Relaxed surfaces of ThRuGe2 (Pnma)

Miller indices refer to the conventional cell with roughly a = 7.0 Å, b = 4.3 Å, c = 10.2 Å. A slab's termination, or an adsorbate's site, needn't be the most stable one. Unless it was free, the lattice is the bulk crystal's, which may come from another functional.

A (101) slab (16 Ge, 8 Ru and 8 Th atoms), relaxed in RPBE:
32
Lattice="4.4258 0 0 0 12.6464 0 0 0 26.7678" pbc="T T F"
Ge 1.106 0.408 7.81
Th 3.319 10.845 8.167
Ge 1.106 4.664 8.902
Ge 3.319 7.677 8.961
Th 3.319 2.156 9.408
Ru 3.319 5.291 9.826
Ge 1.106 9.219 9.847
Ru 1.106 11.681 9.941
Ru 3.319 9.743 11.053
Ru 1.106 3.489 11.167
Ge 3.319 12.202 11.163
Ge 1.106 1.055 11.594
Th 1.106 6.741 11.552
Ge 3.319 4.463 12.099
Ge 3.319 8.375 13.11
Th 1.106 10.819 13.077
Th 3.319 1.827 13.691
Ge 1.106 4.272 13.658
Ge 1.106 8.184 14.668
Th 3.319 5.906 15.215
Ge 3.319 11.592 15.173
Ge 1.106 0.444 15.604
Ru 3.319 9.158 15.601
Ru 1.106 2.904 15.715
Ru 3.319 0.965 16.827
Ge 3.319 3.428 16.921
Ru 1.106 7.356 16.942
Th 1.106 10.491 17.36
Ge 1.106 4.97 17.807
Ge 3.319 7.983 17.866
Th 1.106 1.801 18.6
Ge 3.319 12.238 18.957

A (101) slab with C added as an adsorbate (1 C, 32 Ge, 16 Ru and 16 Th atoms), relaxed in RPBE with the first 42 atoms held:
65
Lattice="8.8517 0 0 0 12.6464 0 0 0 26.7678" pbc="T T F"
Ge 1.106 0.408 6.56
Ge 5.532 0.408 6.56
Th 3.319 10.845 6.917
Th 7.745 10.845 6.917
Ge 1.106 4.664 7.652
Ge 5.532 4.664 7.652
Ge 3.319 7.677 7.711
Ge 7.745 7.677 7.711
Th 3.319 2.156 8.158
Th 7.745 2.156 8.158
Ru 3.319 5.291 8.576
Ru 7.745 5.291 8.576
Ge 1.106 9.219 8.597
Ge 5.532 9.219 8.597
Ru 1.106 11.681 8.691
Ru 5.532 11.681 8.691
Ru 3.319 9.743 9.803
Ru 7.745 9.743 9.803
Ru 1.106 3.489 9.917
Ru 5.532 3.489 9.917
Ge 3.319 12.202 9.913
Ge 7.745 12.202 9.913
Ge 1.106 1.055 10.344
Ge 5.532 1.055 10.344
Th 1.106 6.741 10.302
Th 5.532 6.741 10.302
Ge 3.319 4.463 10.849
Ge 7.745 4.463 10.849
Th 1.106 10.819 11.827
Th 5.532 10.819 11.827
Ge 3.319 8.375 11.86
Ge 7.745 8.375 11.86
Th 3.319 1.827 12.441
Th 7.745 1.827 12.441
Ge 1.106 4.272 12.408
Ge 5.532 4.272 12.408
Ge 1.106 8.184 13.418
Ge 5.532 8.184 13.418
Ge 3.319 11.592 13.923
Ge 7.745 11.592 13.923
Th 3.319 5.906 13.965
Th 7.745 5.906 13.965
Ge 1.098 0.438 14.419
Ge 5.54 0.438 14.419
Ru 3.319 9.15 14.358
Ru 7.745 9.165 14.377
Ru 1.12 2.889 14.452
Ru 5.519 2.889 14.452
Ru 3.319 0.969 15.549
Ge 7.745 3.397 15.521
Ru 7.745 0.93 15.687
Ge 3.319 3.427 15.685
Ru 1.114 7.344 15.682
Ru 5.525 7.343 15.682
Th 1.167 10.432 16.077
Th 5.471 10.432 16.077
Ge 1.086 4.971 16.547
Ge 5.552 4.971 16.547
Ge 3.319 7.95 16.64
Ge 7.745 7.94 16.616
Th 1.078 1.879 17.46
Th 5.56 1.879 17.46
Ge 7.745 12.005 17.737
Ge 3.319 12.237 17.658
C 7.745 1.255 18.074
